Relaxed surfaces of CdInSnN3Ni9 (P3m1)

Miller indices refer to the conventional cell with roughly a = 5.4 Å, c = 6.6 Å. A slab's termination, or an adsorbate's site, needn't be the most stable one. Unless it was free, the lattice is the bulk crystal's, which may come from another functional.

A (0001) slab (2 Cd, 2 In, 6 N, 18 Ni and 2 Sn atoms), relaxed in r2SCAN with the first 15 atoms held:
30
Lattice="5.4293 0 0 -2.7147 4.7019 0 0 0 26.54" pbc="T T F"
N 0 3.135 6.313
Cd 0 0 6.895
Ni 2.715 0.032 7.014
Ni 1.385 2.335 7.014
Ni 4.044 2.335 7.014
N 2.715 1.567 8.11
In 0 3.135 9.205
Ni 1.375 0.794 9.287
Ni 4.054 0.794 9.287
Ni 2.715 3.114 9.287
N 0 0 10.338
Ni 0 1.579 11.431
Ni -1.347 3.912 11.431
Ni 1.347 3.912 11.431
Sn 2.715 1.567 11.469
N 0 3.135 12.574
Ni 2.715 0.017 13.638
Ni 1.372 2.342 13.638
Ni 4.057 2.342 13.638
Cd 0 0 13.691
N 2.715 1.567 14.774
In 0 3.135 15.825
Ni 1.379 0.796 15.888
Ni 4.051 0.796 15.888
Ni 2.715 3.11 15.888
N 0 0 17.012
Ni 0 1.619 17.924
Ni -1.312 3.892 17.924
Ni 1.312 3.892 17.924
Sn 2.715 1.567 18.386

A (0001) slab with H added as an adsorbate (6 Cd, 1 H, 6 In, 18 N, 54 Ni and 6 Sn atoms), relaxed in r2SCAN with the first 45 atoms held:
91
Lattice="0 9.4038 0 -8.144 4.7019 0 0 0 26.54" pbc="T T F"
Sn -2.715 1.567 5.656
Sn -5.429 6.269 5.656
Sn 0 6.269 5.656
Ni 0 1.619 6.116
Ni -6.742 3.893 6.116
Ni -4.117 3.893 6.116
Ni -1.313 3.893 6.116
Ni -2.715 6.321 6.116
Ni -6.831 8.594 6.116
Ni -4.027 8.594 6.116
Ni -1.402 8.594 6.116
Ni -5.429 11.023 6.116
N 0 0 7.028
N -2.715 4.702 7.028
N -5.429 9.404 7.028
Ni -1.378 0.795 8.154
In -5.429 3.135 8.212
Ni -2.715 3.111 8.154
In 0 3.135 8.212
Ni -6.766 5.497 8.154
Ni -4.092 5.497 8.154
Ni -1.337 5.497 8.154
Ni -5.429 7.813 8.154
In -2.715 7.837 8.212
Ni 0 7.813 8.154
Ni -6.807 10.199 8.154
Ni -4.051 10.199 8.154
N -2.715 1.567 9.266
N -5.429 6.269 9.266
N 0 6.269 9.266
Cd 0 0 10.358
Ni -4.062 2.345 10.396
Ni -1.367 2.345 10.396
Ni -5.429 4.714 10.396
Cd -2.715 4.702 10.358
Ni 0 4.714 10.396
Ni -6.777 7.047 10.396
Ni -4.082 7.047 10.396
Ni -1.347 7.047 10.396
Cd -5.429 9.404 10.358
Ni -2.715 9.415 10.396
Ni -6.797 11.749 10.396
N -5.429 3.135 11.469
N 0 3.135 11.469
N -2.715 7.837 11.469
Sn -2.715 1.567 12.571
Ni 0 1.575 12.601
Ni -4.081 3.918 12.606
Ni -1.351 3.915 12.601
Sn -5.429 6.269 12.571
Ni -2.719 6.277 12.606
Sn 0 6.269 12.571
Ni -6.793 8.617 12.601
Ni -4.063 8.62 12.606
Ni -1.362 8.612 12.606
Ni -5.425 10.979 12.606
Ni -6.782 13.314 12.606
N -2.723 4.707 13.714
N -5.421 9.408 13.714
N 0 9.395 13.714
Ni -2.726 3.113 14.743
Ni -6.762 5.486 14.743
Ni -1.344 5.506 14.743
Ni -5.418 7.815 14.743
Ni -6.8 10.208 14.743
Ni -1.382 10.188 14.743
In -5.429 3.135 14.839
In 0 3.135 14.805
Ni -4.104 5.504 14.757
In -2.715 7.837 14.839
Ni 0 7.8 14.757
Ni -4.04 10.206 14.757
N -2.682 1.586 15.944
N 0 6.232 15.944
N -5.462 6.288 15.944
Ni -1.326 2.369 16.961
Ni -5.42 4.742 17.025
Ni 0 4.666 16.961
Ni -4.102 7.025 17.025
Ni -1.318 7.041 17.025
Ni -6.818 7.071 16.961
Ni -2.724 9.444 17.025
Ni -6.826 11.743 17.025
Ni -4.042 11.727 17.025
Cd 0 0.014 17.135
Cd -2.703 4.695 17.135
Cd -5.441 9.397 17.135
N -5.429 3.135 17.711
N -2.715 7.837 17.711
N 0 3.135 17.995
H 0 3.135 19.01

A (0001) slab (6 Cd, 6 In, 18 N, 54 Ni and 6 Sn atoms), relaxed in r2SCAN with the first 45 atoms held:
90
Lattice="0 9.4038 0 -8.144 4.7019 0 0 0 26.54" pbc="T T F"
Sn -2.715 1.567 5.656
Sn -5.429 6.269 5.656
Sn 0 6.269 5.656
Ni 0 1.619 6.116
Ni -6.742 3.893 6.116
Ni -4.117 3.893 6.116
Ni -1.313 3.893 6.116
Ni -2.715 6.321 6.116
Ni -6.831 8.594 6.116
Ni -4.027 8.594 6.116
Ni -1.402 8.594 6.116
Ni -5.429 11.023 6.116
N 0 0 7.028
N -2.715 4.702 7.028
N -5.429 9.404 7.028
Ni -1.378 0.795 8.154
In -5.429 3.135 8.212
Ni -2.715 3.111 8.154
In 0 3.135 8.212
Ni -6.766 5.497 8.154
Ni -4.092 5.497 8.154
Ni -1.337 5.497 8.154
Ni -5.429 7.813 8.154
In -2.715 7.837 8.212
Ni 0 7.813 8.154
Ni -6.807 10.199 8.154
Ni -4.051 10.199 8.154
N -2.715 1.567 9.266
N -5.429 6.269 9.266
N 0 6.269 9.266
Cd 0 0 10.358
Ni -4.062 2.345 10.396
Ni -1.367 2.345 10.396
Ni -5.429 4.714 10.396
Cd -2.715 4.702 10.358
Ni 0 4.714 10.396
Ni -6.777 7.047 10.396
Ni -4.082 7.047 10.396
Ni -1.347 7.047 10.396
Cd -5.429 9.404 10.358
Ni -2.715 9.415 10.396
Ni -6.797 11.749 10.396
N -5.429 3.135 11.469
N 0 3.135 11.469
N -2.715 7.837 11.469
Sn -2.715 1.567 12.571
Ni 0 1.575 12.606
Ni -6.78 3.914 12.606
Ni -4.079 3.915 12.606
Ni -1.351 3.914 12.606
Sn -5.429 6.269 12.571
Ni -2.715 6.277 12.606
Sn 0 6.269 12.571
Ni -6.793 8.616 12.606
Ni -4.065 8.617 12.606
Ni -1.364 8.616 12.606
Ni -5.429 10.979 12.606
N 0 0 13.713
N -2.715 4.702 13.713
N -5.429 9.404 13.713
Ni -1.376 0.795 14.757
In -5.429 3.135 14.832
Ni -2.714 3.113 14.757
In 0 3.135 14.831
Ni -6.768 5.497 14.757
Ni -4.09 5.496 14.758
Ni -1.338 5.496 14.757
Ni -5.43 7.815 14.757
In -2.715 7.837 14.832
Ni 0 7.815 14.758
Ni -6.806 10.198 14.757
Ni -4.054 10.198 14.758
N -2.715 1.567 15.934
N -5.429 6.269 15.934
N 0 6.269 15.934
Ni -4.045 2.335 17.028
Ni -1.383 2.336 17.028
Ni -5.429 4.733 17.028
Ni 0 4.732 17.028
Ni -6.76 7.038 17.028
Ni -4.099 7.037 17.028
Ni -1.33 7.038 17.028
Ni -2.715 9.435 17.028
Ni -6.814 11.74 17.028
Cd 0 -0.001 17.145
Cd -2.715 4.702 17.145
Cd -5.429 9.404 17.145
N -5.429 3.135 17.727
N 0 3.135 17.73
N -2.715 7.837 17.727
